Relaxed structures: amorphous SiO2/HfO2 with an oxide layer of 75% Nb and 25% In

Each slab has the added oxide between SiO2 below and HfO2 above. Learned potentials melted, quenched and relaxed it. DFT then relaxed only its middle, for up to 12 steps.

A slab (Hf24In2Nb6O114Si24), relaxed in r2SCAN:
170
Lattice="10.5 0 0 0 10.5 0 0 0 30" pbc="T T F"
O 2.17 0.05 5.413
O 4.675 0.869 5.438
O 9.89 1.242 5.372
O 7.197 1.579 5.615
O 4.207 8.718 5.775
O 5.341 3.475 5.893
Si 3.661 10.243 6.043
Si 0.76 0.581 6.066
Si 5.706 1.906 6.158
O 4.379 6.017 6.152
O 2.787 3.875 6.255
Si 8.631 1.666 6.365
Si 4.265 4.461 6.607
Si 4.683 7.5 6.765
O 0.191 9.733 6.772
O 0.354 4.46 6.923
O 1.183 1.843 6.991
O 8.65 3.185 6.955
O 6.298 7.531 7.027
Si 1.56 3.396 7.202
O 8.454 5.859 7.33
O 8.646 0.603 7.608
Si 9.352 4.511 7.558
O 3.704 10.429 7.668
O 5.608 1.663 7.775
Si 7.62 7.162 7.914
O 8.622 8.437 7.911
Si 9.533 9.768 7.915
O 3.813 7.754 8.121
O 4.452 4.374 8.232
Si 4.726 0.668 8.698
O 2.054 3.38 8.747
O 2.451 5.806 9.14
Si 3.183 4.394 9.238
O 9.582 4.357 9.155
O 10.238 10.217 9.323
O 7.2 6.844 9.399
Si 2.999 7.289 9.454
O 5.587 9.968 9.525
O 1.677 8.204 9.651
O 3.991 1.366 9.944
O 7.895 3.131 10.486
O 9.681 7.611 10.474
O 3.454 3.72 10.648
Si 0.271 0.376 10.724
O 1.539 1.393 10.665
Si 8.975 4.366 10.659
Si 8.123 7.206 10.686
Si 2.964 2.154 10.92
O 3.706 7.085 10.933
Si 0.668 8.07 10.938
Si 6.291 9.787 11.003
O 7.043 0.709 11.186
O 7.352 8.544 11.198
O 8.21 5.698 11.31
O 9.567 1.197 11.43
Si 8.106 1.853 11.432
O 0.614 9.553 11.616
O 10.093 4.003 11.748
O 1.291 6.959 11.939
Si 2.871 6.659 12.335
O 5.395 9.657 12.36
O 3.19 2.285 12.526
O 3.02 5.09 12.784
O 7.828 2.567 12.92
O 5.292 3.816 13.245
Si 3.64 3.676 13.306
O 3.301 7.589 13.541
In 9.562 3.856 13.684
Si 6.449 2.847 13.818
O 5.761 1.413 13.946
Nb 5.831 10.038 14.212
O 0.098 2.346 14.526
O 7.471 9.274 14.547
O 3.153 3.394 14.83
O 9.349 5.505 14.793
O 1.486 10.255 14.963
O 7.249 3.509 15.065
In 2.467 8.406 15.179
O 4.488 9.291 15.254
Nb 0.538 1.071 15.752
O 0.931 7.176 15.805
O 6.321 0.255 16.163
O 9.415 0.3 16.278
Nb 9.878 6.41 16.314
O 3.988 1.126 16.629
O 5.222 3.612 16.631
O 8.758 7.973 16.608
Nb 7.865 9.638 16.552
Nb 3.392 3.174 16.745
Si 6.856 3.635 16.666
O 1.595 1.941 17.081
O 2.97 8.849 17.196
Nb 4.534 10.046 17.234
O 2.585 4.721 17.283
O 7.355 5.016 17.318
O 7.535 2.377 17.416
O 6.314 8.714 17.419
O 10.381 5.186 17.574
O 8.144 10.234 18.624
O 3.55 2.75 18.709
O 5.601 0.056 18.95
Hf 1.523 5.388 18.907
O 0.401 7.25 18.938
O 3.163 10.47 18.939
O 2.858 6.925 19.023
O 0.598 10.444 18.989
Hf 7.001 1.602 19.153
O 5.604 6.938 19.215
O 8.152 7.008 19.181
Hf 1.928 8.714 19.198
Hf 1.869 1.63 19.309
O 0.849 3.405 19.259
O 6.083 3.446 19.265
Hf 6.92 5.356 19.276
Hf 6.946 8.608 19.406
O 8.647 1.809 20.254
O 3.181 4.929 20.392
O 8.516 4.863 20.394
Hf 4.454 3.355 20.524
Hf 9.679 7.055 20.527
Hf 9.724 10.436 20.464
Hf 9.896 3.459 20.622
Hf 4.18 6.749 20.579
Hf 4.372 10.467 20.649
O 3.259 8.685 20.746
O 8.532 8.832 20.785
O 3.201 1.674 20.912
O 0.486 5.346 20.934
O 0.536 1.6 21.034
O 5.824 1.592 20.998
O 0.554 8.735 20.986
O 5.798 8.86 21.043
O 5.674 5.196 21.061
O 9.875 3.444 22.677
O 4.624 3.451 22.681
O 4.617 6.96 22.685
O 9.869 6.955 22.678
O 4.615 10.458 22.682
O 9.865 10.455 22.676
O 1.902 3.452 22.87
O 7.152 3.453 22.869
O 1.895 6.954 22.877
O 7.144 6.955 22.879
O 1.893 10.455 22.876
O 7.143 10.454 22.878
Hf 0.781 1.704 23.162
Hf 6.031 1.705 23.165
Hf 0.786 5.2 23.161
Hf 6.035 5.202 23.166
Hf 0.78 8.705 23.163
Hf 6.028 8.706 23.171
Hf 8.619 3.449 24.261
Hf 3.368 3.452 24.264
Hf 3.366 6.955 24.267
Hf 8.619 6.952 24.263
Hf 3.364 10.456 24.267
Hf 8.616 10.453 24.263
O 4.659 1.705 24.639
O 9.909 1.699 24.636
O 4.663 5.203 24.635
O 9.914 5.199 24.629
O 4.657 8.71 24.643
O 9.909 8.704 24.633
O 2.217 1.708 24.691
O 7.469 1.706 24.691
O 2.222 5.202 24.69
O 7.474 5.201 24.691
O 2.217 8.705 24.69
O 7.469 8.704 24.693

A slab (Hf24In2Nb6O114Si24), relaxed in r2SCAN:
170
Lattice="10.5 0 0 0 10.5 0 0 0 30" pbc="T T F"
O 2.688 8.373 5.442
O 8.114 7.74 5.54
O 5.634 8.903 5.482
O 8.917 5.226 5.774
O 0.233 7.231 5.764
O 9.83 2.774 5.987
O 2.514 5.866 6.112
Si 4.132 8.754 6.144
O 7.098 3.295 6.191
Si 9.237 6.753 6.202
O 1.936 1.716 6.263
Si 1.753 7.309 6.29
Si 7.04 8.724 6.286
O 4.945 4.82 6.433
O 4.581 2.198 6.452
Si 8.638 3.799 6.488
O 7.721 10.191 6.505
Si 0.407 1.832 6.814
O 3.812 10.216 6.752
O 10.269 0.332 6.859
Si 5.612 3.394 6.856
Si 3.354 1.25 6.964
Si 3.883 5.871 7.007
O 4.424 7.41 7.032
Si 8.854 0.055 7.618
O 9.16 6.843 7.825
O 6.888 8.104 7.808
O 1.863 7.658 7.909
O 8.757 3.938 8.115
O 0.353 2.418 8.352
O 3.043 1.366 8.532
O 8.46 1.379 8.468
O 5.71 3.415 8.46
O 3.432 5.638 8.562
Si 8.254 7.881 8.68
O 9.001 9.326 8.662
Si 9.342 2.672 8.946
Si 2.546 6.866 9.187
Si 5.617 3.033 10
O 3.274 8.041 10.015
Si 3.043 1.804 10.108
O 6.089 1.466 10.155
O 1.409 6.266 10.19
O 7.957 7.436 10.17
O 4.036 3.075 10.343
O 9.531 2.455 10.534
O 1.615 2.092 10.764
O 5.44 9.237 10.76
O 6.503 4.05 10.909
O 3.764 0.624 10.973
Si 5.36 0.348 11.072
Si 4.221 8.293 11.282
Si 0.195 1.605 11.407
O 0.168 0.017 11.551
Si 1.344 5.695 11.701
Si 8.325 7.535 11.746
O 0.041 4.779 11.946
O 2.751 4.781 11.855
O 4.605 6.864 11.922
O 9.908 7.486 11.982
Si 6.945 4.725 12.334
O 7.503 6.244 12.323
O 7.87 8.946 12.434
O 6.06 0.476 12.52
O 3.416 8.997 12.573
In 0.715 8.869 12.688
O 10.421 2.314 12.86
O 8.182 3.85 12.95
O 1.714 6.719 12.937
Si 9.812 3.8 13.022
Nb 3.839 5.556 13.146
O 5.547 4.694 13.233
Si 6.821 9.785 13.328
O 5.73 8.672 13.764
Si 4.153 8.867 14.05
O 1.45 9.674 14.397
O 10.232 4.304 14.527
O 2.775 4.868 14.524
O 7.409 0.013 14.623
O 3.799 7.395 14.75
O 4.061 10.233 14.952
Nb 1.127 5.677 15.287
O 0.166 7.238 15.263
O 9.863 0.531 15.693
Nb 1.057 10.269 16.113
Nb 8.154 0.099 16.38
In 9.06 3.793 16.41
O 8.326 8.742 16.454
O 7.934 2.166 16.621
O 2.355 6.048 16.745
O 0.138 5.11 16.8
O 8.069 5.607 16.751
Nb 4.071 7.063 16.816
Nb 4.525 10.317 16.827
O 1.668 1.359 16.867
Hf 9.408 7.153 17.021
O 5.234 8.571 17.013
O 2.773 9.202 17.058
O 6.265 0.527 17.196
O 5.342 5.934 17.257
O 0.256 9.171 17.408
O 3.947 0.946 18.159
O 8.498 0.326 18.443
O 5.953 3.62 18.636
O 3.139 3.727 18.627
O 8.46 3.667 18.648
O 0.449 6.974 18.576
O 0.65 3.607 18.741
Hf 7.122 5.327 18.718
O 8.282 7.107 18.729
O 3.261 7.156 18.687
Hf 7.1 1.942 18.758
Hf 1.903 1.99 18.833
Hf 1.73 8.692 18.888
Hf 1.713 5.295 18.981
O 2.148 0.044 19.387
O 5.254 9.066 19.847
O 5.537 5.651 20.033
O 0.191 1.651 20.087
O 5.525 1.654 20.101
Hf 4.467 3.674 20.104
Hf 9.382 0.01 20.233
Hf 4.112 0.17 20.217
Hf 9.71 3.549 20.239
O 0.156 8.923 20.18
Hf 9.527 7.146 20.284
Hf 4.463 7.324 20.34
O 0.252 5.366 20.458
O 8.176 1.893 20.608
O 3.039 2.069 20.647
O 8.18 5.329 20.621
O 2.99 5.366 20.635
O 2.876 8.666 20.739
O 8.241 8.863 20.783
O 4.109 0.122 22.339
O 9.358 0.124 22.338
O 4.104 3.632 22.336
O 9.355 3.624 22.338
O 4.11 7.124 22.336
O 9.359 7.127 22.335
O 1.582 0.126 22.533
O 6.832 0.124 22.53
O 1.579 3.625 22.533
O 6.829 3.625 22.532
O 1.585 7.127 22.528
O 6.834 7.127 22.535
Hf 2.695 1.876 22.822
Hf 7.946 1.875 22.822
Hf 2.697 5.376 22.82
Hf 7.946 5.375 22.821
Hf 2.701 8.876 22.822
Hf 7.95 8.876 22.823
Hf 0.113 0.123 23.922
Hf 5.366 0.123 23.92
Hf 0.109 3.624 23.922
Hf 5.358 3.626 23.919
Hf 0.116 7.125 23.917
Hf 5.363 7.125 23.922
O 1.259 1.874 24.349
O 4.069 1.881 24.291
O 6.509 1.874 24.345
O 9.318 1.876 24.295
O 1.259 5.376 24.343
O 4.066 5.378 24.296
O 6.508 5.374 24.346
O 9.319 5.378 24.292
O 1.265 8.874 24.345
O 4.074 8.874 24.296
O 6.515 8.877 24.347
O 9.325 8.877 24.295

A slab (Hf24In2Nb6O114Si24), relaxed in r2SCAN:
170
Lattice="10.5 0 0 0 10.5 0 0 0 30" pbc="T T F"
O 8.064 9.692 5.379
O 6.904 7.275 5.62
O 8.141 2.042 5.82
O 1.685 6.778 5.89
O 9.667 7.594 5.895
O 1.143 9.414 5.884
O 4.306 6.373 6.017
Si 8.178 8.204 6.084
O 1.596 1.596 6.198
O 2.412 4.269 6.258
Si 8.206 0.493 6.374
Si 0.683 7.931 6.418
Si 2.838 5.842 6.544
O 10.346 3.455 6.573
Si 5.647 7.048 6.673
Si 0.858 0.258 6.766
Si 1.409 3.101 6.831
O 9.749 0.4 6.888
Si 8.802 3.103 6.897
O 8.108 4.556 7.072
O 5.395 8.51 7.402
O 6.993 0.261 7.469
O 7.948 8.412 7.705
O 6.148 6.028 7.821
O 0.767 7.976 8.048
O 2.857 6.079 8.138
Si 6.639 9.309 8.137
O 8.52 2.298 8.293
O 1.36 10.481 8.289
O 1.627 2.932 8.418
Si 7.375 5.182 8.389
Si 0.899 9.18 9.139
O 6.852 3.969 9.323
O 8.268 6.018 9.447
Si 7.469 2.49 9.504
O 6.321 1.325 9.664
Si 2.687 6.052 9.739
O 6.551 9.107 9.713
Si 1.939 3.243 10.019
O 2.924 4.492 10.15
O 10.098 9.18 10.08
O 2.147 9.12 10.224
O 1.27 6.541 10.26
O 4.037 6.761 10.324
O 2.803 2.023 10.674
O 0.63 3.623 11.023
Si 7.851 5.973 11.021
O 7.957 2.236 11.079
Si 6.9 8.789 11.245
Si 6.671 1.216 11.281
O 6.305 5.668 11.352
O 8.09 7.59 11.428
In 0.001 7.732 11.45
Si 4.999 6.618 11.595
O 8.86 4.926 11.739
Si 2.439 9.527 11.748
Si 3.772 1.538 11.885
O 5.606 8.101 11.895
O 7.122 10.268 11.886
O 3.773 10.408 11.859
O 5.363 1.863 11.97
Si 10.407 4.528 12.178
O 1.212 10.403 12.425
O 0.365 6.052 12.648
O 2.466 8.129 12.574
O 4.159 6.141 12.888
O 9.712 8.841 13.198
O 3.168 2.061 13.28
O 0.101 3.965 13.741
Si 3.29 7.25 13.718
Nb 0.317 10.38 14.121
O 7.203 8.328 14.345
O 9.718 1.491 14.487
O 4.312 8.236 14.471
Si 8.797 8.405 14.523
O 5.169 3.148 14.665
Hf 0.441 5.874 14.739
O 2.283 6.5 14.719
O 1.429 9.121 14.903
O 6.676 0.41 15.07
Nb 3.663 2.078 15.126
O 9.426 7.035 15.073
Nb 5.729 9.314 15.211
O 1.581 1.028 15.254
O 9.208 9.71 15.428
O 3.977 0.136 15.503
Hf 0.49 2.82 15.56
O 2.448 3.314 15.759
Hf 8.277 1.043 16.147
O 7.444 2.852 16.089
Si 5.922 3.37 16.117
O 0.062 4.708 16.311
Nb 2.382 9.793 16.553
O 5.62 4.851 16.676
O 4.897 2.256 16.886
O 6.016 8.838 16.884
O 10.112 1.738 16.973
O 3.463 8.546 17.264
O 0.674 9.066 17.272
O 2.546 0.493 18.029
O 8.179 0.608 18.156
O 9.035 7.136 18.343
In 10.142 5.195 18.404
O 0.897 3.334 18.604
O 8.925 3.444 18.597
Hf 5.305 5.196 18.614
O 6.379 6.96 18.584
O 6.323 3.392 18.731
O 0.991 6.892 18.683
Hf 5 8.509 18.741
Nb 10.294 8.498 18.801
O 5.591 0.016 18.861
Nb 10.01 1.85 18.956
Hf 4.891 1.929 18.962
O 3.81 3.845 19.06
O 0.152 0.016 19.158
O 3.942 6.616 19.166
Hf 2.09 0.053 20.031
Hf 7.36 0.056 20.01
O 8.697 8.921 20.011
O 3.359 8.97 19.972
Hf 2.198 3.41 20.117
Hf 7.698 7.042 20.078
Hf 7.673 3.582 20.187
O 8.833 5.347 20.219
Hf 2.318 7.086 20.159
O 3.379 1.625 20.272
O 8.719 1.71 20.408
O 0.918 8.644 20.536
O 6.224 8.694 20.547
O 0.883 1.831 20.593
O 6.198 1.785 20.616
O 1.423 5.237 20.607
O 6.265 5.242 20.558
O 2.157 3.505 22.246
O 2.161 7.001 22.246
O 2.157 10.499 22.245
O 7.406 0.005 22.253
O 7.412 3.502 22.254
O 7.412 6.995 22.251
O 4.88 0.004 22.448
O 10.126 0.002 22.438
O 4.882 3.501 22.439
O 4.885 7.001 22.448
O 10.133 7.005 22.443
O 10.133 3.506 22.45
Hf 0.742 1.751 22.726
Hf 5.997 1.754 22.737
Hf 0.748 5.256 22.731
Hf 5.999 5.251 22.734
Hf 0.746 8.755 22.728
Hf 5.995 8.753 22.734
Hf 3.406 0.001 23.833
Hf 8.66 0.001 23.835
Hf 3.409 3.501 23.83
Hf 8.66 3.502 23.841
Hf 3.409 7 23.834
Hf 8.662 7.002 23.836
O 2.11 1.751 24.199
O 7.363 1.756 24.213
O 2.111 5.257 24.209
O 7.363 5.251 24.212
O 2.113 8.754 24.203
O 7.366 8.751 24.204
O 9.805 1.747 24.254
O 4.551 1.756 24.258
O 4.553 5.247 24.253
O 9.807 5.257 24.259
O 4.554 8.751 24.258
O 9.808 8.754 24.256

A slab (Hf24In2Nb6O114Si24), relaxed in r2SCAN:
170
Lattice="10.5 0 0 0 10.5 0 0 0 30" pbc="T T F"
O 3.106 8.949 5.396
O 0.48 10.253 5.425
O 5.95 8.423 5.547
O 4.925 0.256 5.877
O 8.492 9.428 5.984
O 8.967 1.576 6.125
Si 4.584 9.181 6.074
Si 1.683 9.349 6.119
O 7.892 6.78 6.222
Si 9.61 0.079 6.303
Si 7.364 8.308 6.391
O 0.907 7.991 6.512
O 6.48 2.259 6.64
O 8.209 4.13 6.815
O 10.202 5.732 6.935
Si 8.014 2.541 7.047
Si 5.309 1.259 7.081
Si 8.597 5.654 7.166
O 3.987 2.076 7.449
O 2.145 10.183 7.431
Si 0.682 6.831 7.591
O 4.511 8.769 7.668
O 10.131 0.107 7.861
O 2.105 6.207 7.962
O 7.072 8.589 7.975
O 5.833 0.377 8.343
Si 1.116 0.447 8.424
O 1.533 2.036 8.409
O 8.243 2.182 8.619
Si 3.064 2.583 8.647
Si 5.747 9.278 8.613
O 3.358 4.165 8.715
O 8.265 6.064 8.716
O 0.012 7.313 8.995
Si 2.675 5.5 9.282
Si 9.195 6.81 9.805
O 3.639 1.794 9.94
O 1.203 10.31 9.874
O 5.538 8.745 10.073
Si 8.705 2.27 10.187
O 10.091 3.128 10.237
O 1.491 4.884 10.22
O 3.413 6.584 10.231
O 8.438 7.957 10.637
O 8.922 0.752 10.758
O 9.627 5.713 10.935
Si 0.172 4.436 10.995
Si 3.956 1.221 11.396
O 7.794 3.01 11.359
Si 1.525 9.928 11.395
O 1.69 8.309 11.459
O 5.294 0.31 11.571
Si 2.978 7.315 11.644
Si 5.334 9.184 11.6
O 2.853 0.171 11.865
Si 8.053 8.168 12.207
O 4.125 8.31 12.17
O 0.451 0.151 12.346
Si 9.366 0.326 12.282
O 4.008 2.496 12.344
O 6.576 8.693 12.447
O 0.255 4.314 12.596
O 2.787 6.139 12.717
O 8.913 9.376 12.795
Si 7.859 2.783 13.001
O 8.21 6.796 13.008
O 8.784 1.466 13.259
O 6.365 2.505 13.532
Nb 9.748 5.772 13.532
Si 4.82 2.915 13.662
O 0.374 7.055 13.662
O 4.582 4.487 13.805
O 8.435 3.964 13.958
Si 3.311 5.478 14.098
O 2.106 4.601 14.777
O 4.209 2.095 14.923
O 3.949 6.582 15.082
O 1.209 1.335 15.455
O 9.329 5.902 15.502
Hf 1.527 3.198 16.03
In 8.206 4.196 16.114
O 6.048 0.378 16.172
O 9.473 0.477 16.335
O 6.428 5.365 16.267
In 9.08 7.682 16.428
Nb 4.433 1.191 16.592
O 3.091 10.457 16.713
O 10.272 3.568 16.845
Nb 4.857 6.24 16.769
Nb 0.899 0.129 16.869
O 7.197 2.55 16.939
O 0.31 8.748 16.92
O 7.522 8.918 16.907
Nb 7.805 0.557 17.135
O 3.072 2.655 17.133
O 3.788 7.921 17.332
O 3.673 5.123 17.483
O 0.95 1.45 18.199
O 5.031 1.78 18.456
O 5.818 6.873 18.466
O 8.871 7.214 18.594
O 8.723 1.859 18.713
O 6.922 0.186 18.751
O 8.613 4.421 18.781
O 1.738 9.676 18.808
O 9.13 9.817 18.766
O 1.648 4.156 18.915
O 1.663 7.127 18.86
Hf 10.324 3.183 18.989
Hf 3.597 3.389 18.953
O 5.398 4.281 19.024
Nb 3.303 8.406 18.994
Hf 7.019 8.496 18.963
Hf 7.01 3.098 19.075
O 5.072 9.284 19.09
Hf 0.043 8.361 19.199
Hf 5.225 0.483 20.238
O 3.295 1.791 20.227
Hf 8.649 0.552 20.33
Hf 1.702 5.711 20.311
Hf 8.724 5.847 20.32
Hf 5.409 5.865 20.317
O 3.656 7.026 20.294
Hf 1.654 0.618 20.361
O 10.461 1.766 20.537
O 6.849 1.812 20.601
O 7.086 7.068 20.552
O 10.418 4.462 20.711
O 3.483 4.564 20.742
O 10.444 6.951 20.651
O 7.074 4.499 20.797
O 0.025 9.673 20.811
O 7.062 9.653 20.831
O 3.378 9.777 20.767
O 1.73 0.374 22.433
O 5.231 0.374 22.437
O 8.731 0.375 22.437
O 1.732 5.626 22.442
O 5.231 5.622 22.44
O 8.735 5.626 22.439
O 1.735 3.098 22.632
O 5.234 3.095 22.633
O 8.735 3.099 22.637
O 1.734 8.347 22.635
O 5.235 8.345 22.631
O 8.733 8.347 22.633
Hf 3.485 4.212 22.922
Hf 6.984 4.21 22.922
Hf 10.484 4.213 22.924
Hf 3.485 9.46 22.917
Hf 6.985 9.461 22.92
Hf 10.483 9.461 22.918
Hf 1.734 1.623 24.019
Hf 5.233 1.623 24.023
Hf 8.734 1.623 24.023
Hf 1.733 6.876 24.027
Hf 5.233 6.874 24.023
Hf 8.733 6.875 24.024
O 3.483 0.328 24.388
O 6.984 0.327 24.394
O 10.483 0.328 24.39
O 3.483 2.769 24.447
O 6.982 2.769 24.449
O 10.486 2.769 24.447
O 3.485 5.578 24.395
O 6.984 5.579 24.393
O 10.483 5.58 24.398
O 3.485 8.02 24.448
O 6.982 8.02 24.448
O 10.483 8.022 24.447

A slab (Hf24In2Nb6O114Si24), relaxed in r2SCAN:
170
Lattice="10.5 0 0 0 10.5 0 0 0 30" pbc="T T F"
O 5.563 3.87 5.436
O 8.309 4.967 5.45
O 2.836 3.386 5.67
O 0.028 6.51 5.71
O 0.514 9.245 5.825
O 0.252 3.848 5.934
O 1.137 1.319 6.128
Si 7.028 4.199 6.138
Si 9.777 5.136 6.172
O 6.629 0.207 6.33
O 9.182 0.542 6.349
O 7.637 2.713 6.346
Si 4.324 3.213 6.312
O 4.456 1.588 6.441
Si 1.472 2.885 6.407
Si 0.607 7.782 6.54
O 4.326 9.26 6.489
Si 0.201 0.11 6.661
Si 7.81 1.194 6.846
Si 5.103 0.162 6.882
O 2.194 7.564 6.858
O 6.644 5.121 7.433
Si 3.623 8.075 7.429
O 4.559 6.758 7.642
O 4.365 4.037 7.735
O 9.522 5.233 7.759
O 10.154 7.907 7.863
O 1.792 2.909 7.998
Si 5.218 5.362 8.201
O 0.399 10.289 8.282
O 7.838 1.337 8.448
O 5.194 0.178 8.49
O 3.38 8.829 8.854
Si 10.381 8.952 9.095
Si 9.378 4.772 9.275
O 8.074 3.831 9.471
Si 1.476 3.032 9.591
Si 4.495 9.748 9.607
O 0.103 3.844 9.699
O 5.491 5.625 9.746
Si 7.915 2.247 9.793
O 9.051 9.228 9.967
O 0.827 8.039 10.095
O 9.43 6.083 10.209
O 5.679 8.859 10.27
O 1.228 1.623 10.402
O 2.551 3.929 10.414
O 9.149 1.653 10.591
O 3.818 0.138 10.767
O 6.708 2.196 10.887
Si 0.096 6.882 11.026
Si 5.158 5.788 11.314
Si 10.473 1.313 11.402
O 3.593 6.043 11.576
Si 9.131 9.149 11.608
Si 2.435 4.902 11.745
O 1.077 5.813 11.705
Si 6.118 8.617 11.813
O 5.45 4.322 11.903
O 6.006 6.998 12.014
O 10.184 10.328 12.007
O 9.787 7.758 12.124
O 7.604 9.191 12.135
Si 6.04 2.863 12.203
Si 4.153 0.291 12.35
O 4.901 1.766 12.588
O 0.117 2.288 12.665
O 5.115 9.52 12.734
O 2.549 4.064 13.096
O 2.888 0.472 13.296
O 6.851 3.228 13.59
In 3.02 2.354 14.093
Si 10.255 2.654 14.178
O 10.069 4.253 14.184
O 8.925 1.944 14.757
O 9.147 7.005 14.815
O 1.747 6.306 14.934
O 4.8 5.397 14.975
O 1.078 2.182 15.057
Nb 6.194 4.052 15.206
Nb 10.431 5.78 15.212
O 4.666 2.69 15.343
O 7.258 5.535 15.763
Nb 3.305 6.032 15.965
O 6.801 0.55 16.113
O 2.818 0.763 16.377
O 9.956 0.144 16.535
Nb 8.414 1.309 16.507
Nb 8.059 7.177 16.544
In 4.875 1.022 16.7
O 6.873 3.162 16.711
O 6.824 8.466 16.75
Nb 1.076 1.198 16.885
O 10.128 5.273 16.899
O 3.403 7.603 16.883
O 3.039 4.557 16.979
O 10.046 2.544 17.089
O 9.703 8.002 17.072
O 7.966 1.704 18.386
O 1.651 2.315 18.395
O 7.797 6.845 18.43
O 1.254 10.305 18.442
O 4.835 2.19 18.47
O 4.913 10.046 18.476
Hf 10.296 3.694 18.747
O 5.043 4.706 18.745
O 1.491 7.687 18.748
O 5.001 7.467 18.772
Hf 3.312 8.528 18.848
Hf 10.285 8.79 18.77
Hf 6.646 3.374 18.912
Hf 3.257 3.662 18.949
O 8.415 4.37 18.86
O 1.466 4.81 18.912
O 8.415 9.692 18.864
Hf 6.64 8.607 18.956
O 10.129 2.04 20.026
O 9.98 7.286 20.135
Hf 8.385 0.755 20.17
Hf 1.417 0.941 20.195
Hf 4.864 0.853 20.163
Hf 8.363 5.968 20.223
Hf 5.007 6.105 20.268
Hf 1.351 6.267 20.255
O 6.605 2.01 20.419
O 3.158 2.062 20.387
O 3.214 7.242 20.437
O 3.13 9.984 20.5
O 6.745 7.295 20.582
O 6.554 9.988 20.592
O 10.253 10.055 20.635
O 3.268 4.744 20.67
O 6.663 4.706 20.672
O 10.164 4.806 20.681
O 1.405 0.644 22.309
O 4.91 0.641 22.308
O 8.408 0.645 22.309
O 1.414 5.894 22.322
O 4.913 5.893 22.322
O 8.415 5.898 22.328
O 1.409 3.367 22.513
O 4.912 3.366 22.51
O 8.411 3.37 22.517
O 1.413 8.614 22.506
O 4.912 8.612 22.506
O 8.412 8.617 22.514
Hf 3.161 4.482 22.802
Hf 6.661 4.484 22.807
Hf 10.162 4.485 22.809
Hf 3.162 9.73 22.788
Hf 6.661 9.73 22.792
Hf 10.163 9.732 22.79
Hf 1.408 1.892 23.896
Hf 4.91 1.892 23.895
Hf 8.409 1.892 23.898
Hf 1.415 7.147 23.904
Hf 4.912 7.146 23.905
Hf 8.415 7.149 23.91
O 3.16 0.599 24.26
O 6.658 0.597 24.265
O 10.157 0.597 24.265
O 3.159 3.04 24.326
O 6.658 3.039 24.329
O 10.159 3.039 24.331
O 3.165 5.851 24.277
O 6.662 5.851 24.282
O 10.17 5.851 24.285
O 3.163 8.296 24.325
O 6.661 8.294 24.326
O 10.166 8.295 24.324
